Relaxed point defects in In7Ir8Rb15O30 (C2/m)

Each is one defect in a periodic cell, named by the atoms that it adds and removes. Nearby atoms may have rearranged, and its site needn't be the most stable one. Unless it was free, the lattice is the bulk crystal's, which may come from another functional.

Rb in place of one O atom (In7Ir8O29Rb16, charge +3), loosely relaxed in r2SCAN:
60
Lattice="7.6677 0 -6.0934 0.9588 8.3216 6.0999 0.9588 -8.3216 6.0999" pbc="T T T"
Rb 6.723 1.612 -3.204
Rb 6.742 -1.693 -3.065
O 8.012 3.316 -1.09
O 4.713 1.792 -1.035
O 7.717 -3.301 -0.943
O 4.749 -1.563 -0.899
O 1.976 -0.093 -0.943
O 7.738 0.026 -0.942
In 6.116 3.344 -0.454
Ir 2.742 1.604 -0.191
Ir 8.597 -4.99 -0.021
In 5.765 -3.31 0.035
Ir 8.594 -1.633 0.009
In 5.769 0.063 0.049
Ir 2.866 -1.645 0.051
O 6.74 -5.072 0.943
O 3.726 0.107 0.942
O 0.964 1.698 0.858
O 6.723 4.931 0.927
O 3.799 -3.242 1.034
O 0.969 -1.724 0.971
O 6.74 1.775 0.982
O 6.793 -1.631 1.068
Rb 4.334 3.249 1.485
Rb 7.685 -3.295 2.943
Rb 4.768 -4.98 2.983
Rb 1.84 -3.327 3.007
Rb 4.781 -1.71 2.994
Rb 1.87 0.032 2.982
Rb 1.836 3.34 3.031
Rb 4.794 -8.252 3.057
Rb 7.703 0.005 3.096
Rb 7.68 3.334 3.052
Rb 4.837 5.29 3.411
Rb 4.898 1.329 3.503
O 2.742 -1.542 4.985
O 2.83 -5.032 5.142
O 2.811 1.653 5.082
O 5.797 3.248 5.092
O 5.74 -3.336 5.153
O 8.549 -1.782 5.166
O 8.565 1.713 5.156
O 2.857 5.09 5.178
O 5.812 -0.113 5.291
In 3.676 -3.128 5.921
In 9.499 -0.05 6.102
Ir 6.707 1.617 6.142
Ir 1.009 1.661 6.108
In 3.851 3.329 6.119
Ir 1.008 4.987 6.112
Ir 6.692 -1.74 6.181
In 3.801 0.005 6.21
O 1.838 -3.338 7.026
O 7.574 -0.062 7.118
O 1.815 0 7.104
O 1.892 3.322 7.063
O 4.828 -1.805 7.194
O 4.851 1.66 7.162
Rb 2.825 -1.673 9.199
Rb 2.819 1.688 9.169

Rb in place of one O atom (In7Ir8O29Rb16, charge -1), loosely relaxed in r2SCAN:
60
Lattice="7.6677 0 -6.0934 0.9588 8.3216 6.0999 0.9588 -8.3216 6.0999" pbc="T T T"
Rb 6.694 -1.812 -3.324
Rb 6.693 1.811 -3.326
Rb 3.801 -0.001 -3.016
O 1.763 -0.002 -1.171
O 4.577 -1.73 -1.064
O 4.578 1.729 -1.065
O 8.459 -0.001 -1.029
O 7.772 -3.246 -0.919
In 6.334 0.002 -0.888
O 7.772 3.245 -0.918
Ir 2.691 -1.521 -0.143
Ir 2.693 1.517 -0.143
Ir 8.564 -4.969 -0.014
In 5.722 -3.164 0.045
In 5.721 3.163 0.046
Ir 8.563 4.967 -0.013
O 6.669 -4.99 0.941
O 0.869 -1.668 0.872
O 0.87 1.666 0.871
O 6.67 4.987 0.942
O 3.711 -3.043 1.106
O 6.871 -1.647 1.063
O 6.87 1.642 1.06
O 3.711 3.041 1.106
Rb 4.772 -0.004 1.319
Rb 1.993 0 2.816
Rb 7.684 -0.001 3.045
Rb 4.724 -5.006 3.075
Rb 7.674 -3.377 3.09
Rb 1.832 -3.214 3.09
Rb 1.833 3.214 3.091
Rb 7.675 3.374 3.089
Rb 4.724 5.003 3.075
Rb 4.856 -1.906 3.462
Rb 4.856 1.901 3.459
O 2.745 -4.925 5.095
O 8.493 -1.777 5.096
O 8.492 1.775 5.096
O 2.745 4.927 5.098
O 5.788 -3.393 5.217
O 2.893 -1.718 5.153
O 5.789 -0.001 5.175
O 2.894 1.717 5.153
O 5.788 3.391 5.215
In 9.432 -0.001 6.019
Ir 6.666 -1.714 6.131
Ir 6.666 1.712 6.13
In 3.813 -3.455 6.226
Ir 1.095 -1.686 6.186
In 3.846 -0.001 6.178
Ir 1.095 1.684 6.186
In 3.815 3.452 6.226
O 7.523 -0.001 7.051
O 1.81 -3.435 7.174
O 4.845 -1.728 7.192
O 1.979 -0.001 7.213
O 4.845 1.726 7.192
O 1.811 3.433 7.173
Rb 2.81 -1.761 9.179
Rb 2.811 1.758 9.18

Rb in place of one O atom (In7Ir8O29Rb16, charge -3), loosely relaxed in r2SCAN:
60
Lattice="7.6677 0 -6.0934 0.9588 8.3216 6.0999 0.9588 -8.3216 6.0999" pbc="T T T"
Rb 6.665 -1.786 -3.325
Rb 6.666 1.787 -3.327
Rb 3.807 0 -2.909
O 4.642 -1.775 -0.953
O 1.956 0.003 -0.959
O 8.455 -0.003 -1.048
O 4.64 1.778 -0.953
O 7.741 -3.195 -0.948
O 7.742 3.193 -0.948
In 6.338 0.004 -0.846
Ir 8.537 -4.925 -0.057
Ir 8.539 4.922 -0.057
Ir 2.783 -1.705 0.02
Ir 2.785 1.707 0.024
In 5.752 -3.224 0.087
In 5.753 3.223 0.088
O 0.862 -1.754 0.834
O 0.862 1.754 0.836
O 6.654 -5.025 0.973
O 6.656 5.023 0.973
O 6.888 -1.671 1.106
O 6.888 1.666 1.103
O 3.779 -3.282 1.16
O 3.784 3.282 1.165
Rb 4.698 -0.003 1.284
Rb 1.943 0 2.756
Rb 1.782 -3.103 2.953
Rb 7.679 -0.001 3.045
Rb 1.783 3.102 2.955
Rb 4.692 -5.046 3.147
Rb 7.699 -3.403 3.101
Rb 7.699 3.401 3.101
Rb 4.693 5.045 3.149
Rb 4.827 -1.919 3.402
Rb 4.829 1.915 3.399
O 2.54 -4.612 4.855
O 2.542 4.609 4.858
O 8.492 -1.777 5.078
O 2.892 -1.657 5.13
O 5.796 -0.002 5.139
O 2.893 1.653 5.127
O 8.491 1.774 5.078
O 5.798 -3.359 5.18
O 5.797 3.356 5.179
In 9.531 0 6.012
Ir 6.669 -1.694 6.12
Ir 6.669 1.691 6.119
In 3.772 -3.448 6.152
Ir 1.096 -1.67 6.182
In 3.858 -0.003 6.181
Ir 1.097 1.665 6.181
In 3.772 3.442 6.15
O 7.549 -0.001 7.042
O 1.8 -3.409 7.164
O 4.853 -1.698 7.195
O 1.987 -0.002 7.23
O 4.851 1.696 7.194
O 1.8 3.405 7.164
Rb 2.852 -1.739 9.259
Rb 2.851 1.737 9.26

Rb in place of one O atom (In7Ir8O29Rb16, charge +2, atomic moments summing to 1 μB), loosely relaxed in r2SCAN:
60
Lattice="7.6677 0 -6.0934 0.9588 8.3216 6.0999 0.9588 -8.3216 6.0999" pbc="T T T"
Rb 6.74 -1.706 -3.229
Rb 6.739 1.704 -3.229
O 1.863 0 -1.18
O 4.726 -1.522 -1.055
O 8.042 -0.001 -1.111
O 4.724 1.52 -1.054
O 7.739 -3.279 -0.931
O 7.739 3.277 -0.93
In 6.127 -0.001 -0.524
Ir 2.75 -1.477 -0.163
Ir 2.751 1.474 -0.161
Ir 8.598 -4.971 -0.017
Ir 8.597 4.97 -0.017
In 5.747 -3.211 0.089
In 5.747 3.208 0.089
O 0.959 -1.681 0.846
O 0.961 1.68 0.847
O 6.733 -5.028 0.997
O 3.731 -2.986 1.042
O 6.803 -1.546 0.959
O 6.802 1.543 0.96
O 3.73 2.984 1.042
O 6.734 5.026 0.998
Rb 4.575 -0.007 1.616
Rb 1.84 -3.282 3.047
Rb 1.905 0 2.959
Rb 1.84 3.282 3.049
Rb 4.771 -5.087 3.1
Rb 7.696 -3.362 3.07
Rb 7.664 -0.001 3.075
Rb 7.697 3.36 3.071
Rb 4.772 5.085 3.101
Rb 4.867 -2.034 3.528
Rb 4.868 2.028 3.523
O 2.777 -4.962 5.08
O 8.525 -1.774 5.134
O 2.827 -1.704 5.108
O 2.828 1.703 5.107
O 8.526 1.772 5.134
O 2.778 4.963 5.082
O 5.804 -0.001 5.177
O 5.837 -3.42 5.27
O 5.836 3.416 5.267
In 9.467 -0.001 6.027
Ir 1.03 -1.677 6.103
In 3.831 -0.001 6.137
Ir 1.03 1.675 6.102
In 3.81 -3.454 6.207
Ir 6.695 -1.71 6.151
Ir 6.695 1.708 6.15
In 3.811 3.451 6.206
O 7.539 -0.001 7.05
O 1.803 -3.35 7.091
O 4.84 -1.734 7.146
O 1.879 -0.001 7.075
O 4.84 1.731 7.146
O 1.804 3.348 7.09
Rb 5.7 -0.001 9.044
Rb 2.791 -1.721 9.136
Rb 2.791 1.72 9.137

Rb in place of one O atom (In7Ir8O29Rb16, charge -2, atomic moments summing to 1 μB), loosely relaxed in r2SCAN:
60
Lattice="7.6677 0 -6.0934 0.9588 8.3216 6.0999 0.9588 -8.3216 6.0999" pbc="T T T"
Rb 6.684 -1.809 -3.337
Rb 6.683 1.808 -3.336
Rb 3.798 -0.001 -2.978
O 1.856 -0.001 -1.081
O 4.627 -1.744 -1.009
O 8.438 -0.002 -1.021
O 4.625 1.742 -1.01
O 7.759 -3.219 -0.93
In 6.309 -0.001 -0.906
O 7.759 3.217 -0.931
Ir 2.75 -1.593 -0.058
Ir 2.749 1.591 -0.058
Ir 8.555 -4.942 -0.033
Ir 8.555 4.94 -0.033
In 5.74 -3.197 0.066
In 5.739 3.194 0.065
O 0.873 -1.714 0.853
O 0.872 1.711 0.854
O 6.659 -5.006 0.955
O 6.659 5.004 0.955
O 3.738 -3.164 1.118
O 6.877 -1.66 1.086
O 6.877 1.659 1.086
O 3.738 3.162 1.118
Rb 4.769 -0.001 1.314
Rb 1.967 -0.001 2.802
Rb 1.805 -3.158 3.026
Rb 7.685 -0.001 3.049
Rb 1.805 3.156 3.025
Rb 4.706 -5.03 3.115
Rb 7.683 -3.387 3.096
Rb 7.684 3.386 3.097
Rb 4.706 5.028 3.116
Rb 4.832 -1.924 3.434
Rb 4.832 1.921 3.434
O 2.647 -4.742 4.974
O 2.646 4.74 4.974
O 8.495 -1.779 5.089
O 2.887 -1.677 5.141
O 2.887 1.674 5.141
O 8.495 1.777 5.089
O 5.792 -3.375 5.197
O 5.791 -0.001 5.152
O 5.792 3.373 5.197
In 9.485 -0.001 6.017
Ir 6.669 -1.704 6.121
Ir 6.669 1.702 6.121
In 3.792 -3.432 6.194
Ir 1.092 -1.675 6.193
In 3.849 -0.001 6.18
Ir 1.091 1.672 6.192
In 3.793 3.43 6.193
O 7.538 -0.001 7.041
O 1.805 -3.42 7.177
O 4.848 -1.713 7.191
O 1.982 -0.001 7.229
O 4.848 1.711 7.191
O 1.804 3.417 7.177
Rb 2.83 -1.753 9.227
Rb 2.83 1.751 9.228

Rb in place of one In atom (In6Ir8O30Rb16, charge -2), loosely relaxed in r2SCAN:
60
Lattice="7.6677 0 -6.0934 0.9588 8.3216 6.0999 0.9588 -8.3216 6.0999" pbc="T T T"
Rb 6.696 -1.646 -2.989
Rb 3.83 -0.003 -2.96
Rb 6.695 1.639 -2.989
O 4.562 -1.999 -1.205
O 4.561 1.992 -1.205
O 1.9 -0.004 -1.038
O 8.082 -0.005 -1.031
O 7.79 -3.302 -0.941
O 7.79 3.294 -0.94
Ir 2.802 -1.687 -0.051
Ir 2.801 1.679 -0.051
Ir 8.619 -4.997 0.01
In 5.758 -3.317 0.009
Rb 5.755 -0.004 -0.039
In 5.758 3.309 0.01
Ir 8.62 4.989 0.01
O 6.74 -5.089 0.977
O 3.739 -3.238 1.023
O 0.941 -1.715 0.971
O 3.449 -0.004 1.013
O 0.94 1.707 0.971
O 3.738 3.23 1.022
O 6.741 5.082 0.976
O 6.951 -1.959 1.215
O 6.95 1.951 1.216
Rb 4.759 -4.88 2.935
Rb 4.758 4.873 2.936
Rb 1.88 -3.265 3.04
Rb 4.824 -1.598 2.959
Rb 1.889 -0.004 2.998
Rb 7.695 -0.004 3.004
Rb 4.823 1.591 2.958
Rb 1.881 3.256 3.04
Rb 7.758 -3.441 3.16
Rb 7.758 3.434 3.159
O 2.866 -1.657 5.028
O 2.865 1.649 5.029
O 2.811 -5.002 5.087
O 5.798 -3.22 5.075
O 8.577 -1.723 5.132
O 5.829 -0.003 5.132
O 8.577 1.715 5.131
O 5.798 3.212 5.075
O 2.812 4.994 5.086
In 3.841 -3.331 6.071
Ir 1.029 -1.688 6.14
Ir 6.716 -1.652 6.12
In 3.853 -0.004 6.089
In 9.556 -0.004 6.109
Ir 6.716 1.645 6.12
Ir 1.029 1.679 6.141
In 3.841 3.324 6.071
O 1.882 -3.39 7.102
O 1.936 -0.004 7.124
O 7.603 -0.004 7.122
O 1.882 3.381 7.101
O 4.858 -1.67 7.153
O 4.858 1.663 7.153
Rb 2.861 -1.714 9.173
Rb 2.861 1.705 9.173

Rb in place of one In atom (In6Ir8O30Rb16, charge -1, atomic moments summing to 1 μB), loosely relaxed in r2SCAN:
60
Lattice="7.6677 0 -6.0934 0.9588 8.3216 6.0999 0.9588 -8.3216 6.0999" pbc="T T T"
Rb 6.679 -1.655 -3.02
Rb 3.821 -0.003 -2.979
Rb 6.679 1.648 -3.02
O 4.528 -1.986 -1.185
O 4.528 1.978 -1.185
O 1.895 -0.004 -1.036
O 8.088 -0.004 -0.973
O 7.789 -3.291 -0.946
O 7.79 3.284 -0.946
Ir 8.62 -4.992 0.007
In 5.755 -3.318 0.005
Ir 2.794 -1.683 -0.043
Rb 5.745 -0.004 -0.04
Ir 2.795 1.675 -0.043
In 5.755 3.309 0.006
Ir 8.62 4.984 0.008
O 6.742 -5.078 0.968
O 3.739 -3.226 1.029
O 0.939 -1.716 0.972
O 3.431 -0.004 0.974
O 0.939 1.709 0.972
O 3.74 3.218 1.029
O 6.742 5.07 0.968
O 6.981 -1.94 1.191
O 6.981 1.931 1.191
Rb 4.765 -4.883 2.932
Rb 4.764 4.876 2.933
Rb 1.881 -3.281 3.04
Rb 4.838 -1.601 2.978
Rb 1.887 -0.004 3.008
Rb 7.705 -0.004 3.033
Rb 4.838 1.593 2.978
Rb 1.881 3.273 3.04
Rb 7.757 -3.433 3.159
Rb 7.757 3.425 3.158
O 2.859 -1.654 5.035
O 2.858 1.646 5.035
O 2.823 -5.012 5.103
O 5.8 -3.226 5.076
O 8.581 -1.73 5.136
O 5.832 -0.004 5.137
O 8.581 1.722 5.136
O 5.8 3.218 5.075
O 2.823 5.004 5.104
In 3.849 -3.334 6.072
Ir 1.031 -1.679 6.138
Ir 6.72 -1.655 6.118
In 3.864 -0.004 6.098
In 9.547 -0.004 6.104
Ir 6.719 1.647 6.118
Ir 1.031 1.672 6.138
In 3.849 3.326 6.072
O 1.871 -3.366 7.08
O 4.86 -1.677 7.146
O 1.938 -0.004 7.13
O 7.6 -0.004 7.118
O 4.86 1.67 7.147
O 1.872 3.357 7.08
Rb 2.867 -1.714 9.178
Rb 2.867 1.707 9.178

Ir in place of one O atom (In7Ir9O29Rb15, charge +1, atomic moments summing to 1.9 μB), loosely relaxed in r2SCAN:
60
Lattice="7.6677 0 -6.0934 0.9588 8.3216 6.0999 0.9588 -8.3216 6.0999" pbc="T T T"
Rb 6.74 1.61 -3.146
Rb 6.587 -1.677 -2.905
O 4.749 -1.668 -1.076
O 2.039 0.004 -1.03
O 7.749 -0.011 -0.96
O 4.735 1.646 -1.045
O 7.696 3.251 -1.024
O 7.741 -3.313 -0.939
Ir 8.563 4.953 -0.051
In 5.762 -3.337 0.002
Ir 2.921 -1.634 -0.03
In 5.782 0.013 0.004
Ir 2.882 1.646 -0.003
In 5.73 3.3 -0.026
O 6.739 -5.067 0.944
O 3.797 -0.017 0.944
O 1.004 1.749 0.938
O 6.714 5.041 0.919
O 3.805 -3.232 1.011
O 6.774 -1.665 1.034
O 6.793 1.674 1.034
O 3.803 3.236 1.041
Ir 1.003 -1.775 1.304
Rb 4.841 -5.024 3.032
Rb 7.673 -3.363 2.999
Rb 4.831 1.645 3.05
Rb 1.878 3.349 3.011
Rb 7.715 3.369 3.023
Rb 4.779 4.975 3.007
Rb 4.768 -1.639 3.054
Rb 7.669 -0.004 3.073
Rb 1.981 0.143 3.176
Rb 2.017 -3.542 3.32
O 5.777 -3.278 5.048
O 8.537 -1.774 5.06
O 2.802 -1.66 5.087
O 5.792 0.004 5.124
O 2.815 1.704 5.081
O 8.58 1.764 5.104
O 5.779 3.291 5.051
O 2.838 5.08 5.108
O 2.88 -5.096 5.18
In 9.525 0.091 6.047
Ir 0.968 -4.983 6.1
In 3.855 -3.33 6.119
Ir 0.962 -1.661 6.111
Ir 6.696 -1.663 6.063
In 3.83 0.009 6.109
Ir 0.955 1.657 6.078
Ir 6.697 1.67 6.074
In 3.832 3.351 6.089
O 7.55 0.002 7.013
O 1.809 3.331 7.007
O 1.855 -3.323 7.055
O 4.866 -1.667 7.129
O 1.846 0.014 7.069
O 4.855 1.697 7.118
Rb 2.84 -1.665 9.146
Rb 5.755 0.018 9.095
Rb 2.86 1.64 9.141

Ir in place of one O atom (In7Ir9O29Rb15, charge +3), loosely relaxed in r2SCAN:
60
Lattice="7.6677 0 -6.0934 0.9588 8.3216 6.0999 0.9588 -8.3216 6.0999" pbc="T T T"
Rb 6.661 -1.646 -2.98
Rb 6.661 1.644 -2.979
O 7.992 0 -1.086
O 4.511 -1.917 -0.998
O 1.831 0.001 -0.978
O 4.509 1.916 -0.999
O 7.75 -3.315 -0.919
O 7.749 3.313 -0.919
Ir 4.117 -0.001 -0.549
Ir 8.585 -4.971 0.022
Ir 2.692 -1.841 0.044
Ir 2.691 1.839 0.044
Ir 8.584 4.97 0.022
In 5.764 -3.379 0.06
In 5.763 3.376 0.06
In 6.431 -0.002 0.269
O 6.742 -5.093 0.985
O 0.901 -1.741 1.01
O 0.901 1.739 1.011
O 6.741 5.091 0.985
O 3.681 -3.288 1.054
O 6.925 -1.803 1.139
O 6.925 1.8 1.139
O 3.681 3.286 1.054
Rb 1.991 -0.002 2.902
Rb 4.742 -4.956 2.976
Rb 4.741 4.955 2.977
Rb 7.729 -3.393 3.125
Rb 1.826 -3.319 3.065
Rb 4.85 -1.645 3.058
Rb 4.849 1.643 3.057
Rb 1.826 3.317 3.065
Rb 7.728 3.392 3.124
Rb 7.763 -0.001 3.219
O 2.827 -1.661 4.978
O 2.826 1.659 4.978
O 2.698 -4.992 5.107
O 5.792 -3.278 5.079
O 5.825 -0.001 5.121
O 5.792 3.277 5.079
O 2.698 4.99 5.107
O 8.585 -1.752 5.159
O 8.585 1.751 5.159
In 3.835 -0.001 6.024
In 3.825 -3.278 6.058
Ir 1.066 -1.705 6.079
Ir 6.71 -1.664 6.09
In 9.503 -0.001 6.113
Ir 1.066 1.703 6.08
Ir 6.71 1.663 6.09
In 3.824 3.276 6.057
O 1.924 -0.001 7.042
O 1.858 -3.348 7.06
O 4.839 -1.685 7.073
O 7.593 -0.001 7.053
O 4.838 1.684 7.072
O 1.857 3.346 7.059
Rb 5.697 0 8.801
Rb 2.84 -1.685 9.115
Rb 2.84 1.684 9.115

Ir in place of one O atom (In7Ir9O29Rb15, charge -1), loosely relaxed in r2SCAN:
60
Lattice="7.6677 0 -6.0934 0.9588 8.3216 6.0999 0.9588 -8.3216 6.0999" pbc="T T T"
Rb 6.675 -1.69 -3.111
Rb 6.675 1.685 -3.112
Rb 3.828 -0.002 -3.02
O 4.767 -1.729 -1.098
O 4.768 1.724 -1.098
O 7.741 -3.279 -0.977
O 1.98 -0.002 -1.026
O 7.742 3.275 -0.977
O 7.707 -0.002 -0.874
Ir 2.834 -1.738 -0.07
Ir 2.834 1.733 -0.07
Ir 8.612 -4.961 -0.045
In 5.756 -3.309 0.016
In 5.814 -0.002 0.036
In 5.756 3.305 0.016
Ir 8.612 4.956 -0.045
O 0.968 -1.769 0.881
O 0.968 1.765 0.881
O 6.75 -5.053 0.973
O 3.768 -3.31 0.999
O 3.769 3.305 0.999
O 6.751 5.049 0.973
O 6.856 -1.745 1.078
O 6.857 1.741 1.078
Ir 3.73 -0.002 1.381
Rb 4.763 -5 3.036
Rb 1.878 -3.238 2.972
Rb 1.878 3.234 2.971
Rb 4.763 4.995 3.035
Rb 7.749 -3.381 3.072
Rb 7.649 -0.002 3.062
Rb 7.749 3.377 3.072
Rb 4.886 -1.786 3.172
Rb 1.632 -0.002 3.235
Rb 4.887 1.782 3.172
O 2.767 -4.915 4.987
O 2.767 4.91 4.987
O 5.829 -3.276 5.102
O 8.577 -1.739 5.121
O 2.818 -1.646 5.054
O 2.818 1.641 5.053
O 8.577 1.735 5.121
O 5.829 3.271 5.102
O 5.84 -0.002 5.165
In 3.829 -3.319 6.068
Ir 0.978 -1.672 6.121
Ir 6.73 -1.664 6.123
In 3.843 -0.002 6.097
Ir 0.978 1.668 6.12
Ir 6.73 1.66 6.123
In 3.829 3.315 6.068
O 1.856 -3.334 7.044
O 1.855 3.329 7.044
O 4.859 -1.673 7.139
O 1.875 -0.002 7.101
O 7.625 -0.002 7.085
O 4.859 1.669 7.139
Rb 2.848 -1.691 9.168
Rb 2.848 1.687 9.168
In 1.936 -0.002 12.165

Ir in place of one O atom (In7Ir9O29Rb15, charge -3), loosely relaxed in r2SCAN:
60
Lattice="7.6677 0 -6.0934 0.9588 8.3216 6.0999 0.9588 -8.3216 6.0999" pbc="T T T"
Rb 6.742 -1.673 -3.155
Rb 6.667 1.627 -3.155
Rb 3.825 -0.087 -2.947
O 4.864 -1.888 -1.21
O 7.76 -3.248 -0.976
O 4.832 1.64 -0.99
O 7.658 3.242 -1.027
O 7.696 0.009 -0.877
Ir 2.806 -2.015 -0.353
Ir 8.528 4.958 -0.153
Ir 2.795 1.75 -0.089
In 5.75 -3.328 0.097
In 5.813 -0.039 0.095
In 5.746 3.286 0.062
O 6.803 -5.085 0.949
O 0.943 1.776 0.854
O 3.774 3.278 1.046
O 6.723 5.066 0.985
O 6.913 -1.717 1.089
Ir 3.557 -0.254 1.081
O 6.873 1.746 1.118
O 4.239 -3.644 1.509
Rb 1.973 -3.13 2.867
Rb 1.818 3.208 2.921
Rb 7.701 -3.415 3.039
Rb 4.728 4.928 3.008
Rb 7.682 0.054 3.079
Rb 4.807 1.682 3.13
Rb 7.727 3.457 3.096
Rb 4.834 -5.256 3.236
Rb 4.973 -1.764 3.221
Rb 1.688 0.061 3.258
O 2.725 -7.888 4.767
O 2.54 4.874 4.752
O 2.769 -4.832 4.974
O 5.823 -3.306 5.147
O 8.5 -1.725 5.054
O 2.847 -1.601 5.05
O 2.828 1.71 5.064
O 8.567 1.777 5.081
O 5.848 3.25 5.07
O 5.841 0.012 5.152
Ir 0.951 -4.941 6.022
In 3.832 -3.305 6.074
Ir 6.711 -1.654 6.123
Ir 0.998 -1.644 6.106
In 3.854 0.066 6.102
Ir 0.978 1.701 6.09
Ir 6.74 1.666 6.105
In 3.929 3.556 6.143
O 1.91 6.516 6.792
O 1.819 3.406 6.947
O 1.86 -3.311 7.044
O 7.648 -0.007 7.05
O 4.844 -1.656 7.147
O 1.875 0.053 7.077
O 4.885 1.662 7.128
Rb 2.8 1.917 8.97
Rb 2.81 -1.577 9.109
In 1.981 0.013 12.046

Ir in place of one O atom (In7Ir9O29Rb15, charge +2, atomic moments summing to 0.9 μB), loosely relaxed in r2SCAN:
60
Lattice="7.6677 0 -6.0934 0.9588 8.3216 6.0999 0.9588 -8.3216 6.0999" pbc="T T T"
Rb 6.648 -1.639 -2.982
Rb 6.648 1.638 -2.982
O 7.993 0.001 -1.094
O 4.534 -1.924 -1.016
O 1.842 -0.001 -0.986
O 4.535 1.915 -1.011
O 7.747 -3.302 -0.924
O 7.748 3.302 -0.924
Ir 4.111 -0.002 -0.394
Ir 8.581 -4.962 0.016
Ir 2.7 -1.857 0.035
Ir 2.697 1.855 0.034
Ir 8.583 4.961 0.015
In 5.758 -3.376 0.057
In 5.758 3.373 0.056
In 6.462 -0.002 0.297
O 6.73 -5.09 0.999
O 3.687 -3.308 1.05
O 0.899 -1.75 0.987
O 0.897 1.749 0.987
O 3.689 3.306 1.048
O 6.733 5.088 0.996
O 6.947 -1.815 1.157
O 6.948 1.813 1.156
Rb 1.987 0 2.873
Rb 4.727 -4.955 2.993
Rb 1.814 -3.286 3.041
Rb 4.841 -1.643 3.033
Rb 4.84 1.639 3.031
Rb 1.816 3.286 3.039
Rb 4.727 4.952 2.99
Rb 7.731 -3.407 3.131
Rb 7.731 3.406 3.13
Rb 7.763 -0.001 3.232
O 2.682 -4.913 5.047
O 2.834 -1.643 4.969
O 2.834 1.644 4.969
O 2.683 4.918 5.049
O 5.795 -3.267 5.074
O 5.825 -0.001 5.121
O 5.794 3.264 5.074
O 8.579 -1.755 5.157
O 8.578 1.754 5.157
In 3.818 -3.279 6.042
In 3.842 -0.001 6.032
In 3.819 3.277 6.042
Ir 1.073 -1.702 6.078
Ir 6.707 -1.663 6.097
In 9.513 0 6.11
Ir 1.073 1.702 6.078
Ir 6.707 1.661 6.097
O 1.856 -3.343 7.066
O 4.834 -1.683 7.082
O 1.93 0 7.051
O 7.594 -0.001 7.066
O 4.834 1.681 7.083
O 1.857 3.342 7.065
Rb 5.691 -0.001 8.871
Rb 2.842 -1.696 9.13
Rb 2.842 1.696 9.132

Ir in place of one O atom (In7Ir9O29Rb15, charge -2, atomic moments summing to 1 μB), loosely relaxed in r2SCAN:
60
Lattice="7.6677 0 -6.0934 0.9588 8.3216 6.0999 0.9588 -8.3216 6.0999" pbc="T T T"
Rb 6.694 -1.678 -3.152
Rb 6.676 1.664 -3.147
Rb 3.828 -0.03 -2.981
O 4.841 -1.795 -1.139
O 4.795 1.709 -1.078
O 7.739 -3.264 -0.991
O 7.723 3.259 -1.01
O 7.701 -0.001 -0.884
Ir 2.834 -1.819 -0.153
Ir 8.608 -4.942 -0.068
Ir 2.806 1.791 -0.107
Ir 8.598 4.957 -0.098
In 5.749 -3.339 0.04
In 5.811 -0.027 0.041
In 5.757 3.3 0.016
O 0.939 -1.76 0.807
O 0.962 1.801 0.869
O 6.754 5.058 0.947
O 6.766 -5.075 0.953
O 3.789 3.324 1.02
O 6.873 -1.747 1.078
O 6.866 1.743 1.078
O 3.947 -3.573 1.191
Ir 3.654 -0.041 1.247
Rb 1.895 -3.194 2.907
Rb 1.872 3.24 2.956
Rb 4.766 4.985 3.032
Rb 4.802 -5.098 3.108
Rb 7.741 -3.392 3.051
Rb 4.891 -1.812 3.136
Rb 7.662 0.012 3.056
Rb 4.859 1.741 3.128
Rb 7.729 3.412 3.068
Rb 1.642 0.015 3.227
O 2.785 -8.002 4.864
O 2.753 4.861 4.947
O 2.752 -4.851 4.96
O 2.823 -1.634 5.038
O 2.823 1.647 5.045
O 5.83 -3.283 5.097
O 8.56 -1.731 5.078
O 5.839 -0.009 5.132
O 8.563 1.765 5.088
O 5.826 3.254 5.056
In 3.834 -3.309 6.061
Ir 0.98 -1.665 6.107
Ir 6.732 -1.662 6.1
In 3.849 -0.003 6.084
Ir 0.976 1.672 6.098
Ir 6.732 1.652 6.094
In 3.866 3.322 6.08
O 1.858 -3.321 7.039
O 7.636 -0.001 7.048
O 1.836 3.356 6.992
O 4.864 -1.671 7.131
O 1.876 0.007 7.085
O 4.87 1.622 7.124
Rb 2.805 1.817 9.038
Rb 2.86 -1.65 9.174
In 1.965 0.026 12.094

Ir in place of one Rb atom (In7Ir9O30Rb14, charge +2), loosely relaxed in r2SCAN:
60
Lattice="7.6677 0 -6.0934 0.9588 8.3216 6.0999 0.9588 -8.3216 6.0999" pbc="T T T"
Rb 6.701 -1.65 -3.118
Rb 6.744 1.645 -3.078
O 4.662 -1.683 -1.095
O 1.911 0.027 -1.079
O 4.692 1.725 -1.099
O 7.774 -3.259 -0.92
O 7.748 -0.066 -0.877
O 7.761 3.275 -0.893
In 5.79 -3.474 -0.205
Ir 2.806 -1.555 -0.059
In 5.659 0.082 -0.051
Ir 2.81 1.705 -0.112
Ir 8.621 -4.969 0.011
Ir 8.609 1.628 0.044
In 5.74 3.327 0.021
Ir 8.622 4.976 0.031
O 3.625 0.09 0.811
O 6.737 -5.084 0.947
O 0.966 -1.687 0.923
O 0.989 1.76 0.908
O 6.764 1.638 1.038
O 3.742 3.21 0.976
O 6.748 5.049 0.987
O 3.713 -2.58 1.37
O 7.218 -1.651 1.358
Ir 5.433 -1.947 1.781
Rb 4.777 -4.859 3.035
Rb 1.979 -0.098 2.978
Rb 4.781 1.404 3.018
Rb 1.905 3.27 3.024
Rb 7.68 3.31 2.997
Rb 4.744 4.938 2.982
Rb 1.847 -3.33 3.068
Rb 7.766 -3.469 3.232
Rb 7.69 0.071 3.274
O 2.751 1.592 5.046
O 2.794 -4.992 5.089
O 5.83 -3.218 5.132
O 2.684 -1.668 5.099
O 5.728 3.212 5.068
O 8.571 -1.75 5.195
O 5.811 -0.023 5.201
O 8.588 1.773 5.163
O 2.866 5.029 5.203
In 3.848 -3.32 6.033
In 3.731 3.216 6.024
Ir 6.707 -1.661 6.146
In 3.835 -0.038 6.064
In 9.552 0.027 6.088
Ir 6.695 1.646 6.12
Ir 1 -1.661 6.199
O 1.867 -3.327 7.067
O 4.853 -1.68 7.122
O 1.865 -0.018 7.107
O 7.574 0.018 7.07
O 4.85 1.709 7.11
O 1.836 3.311 7.068
Rb 5.716 0.04 9.1
Rb 2.86 1.695 9.145
Rb 2.836 -1.714 9.187
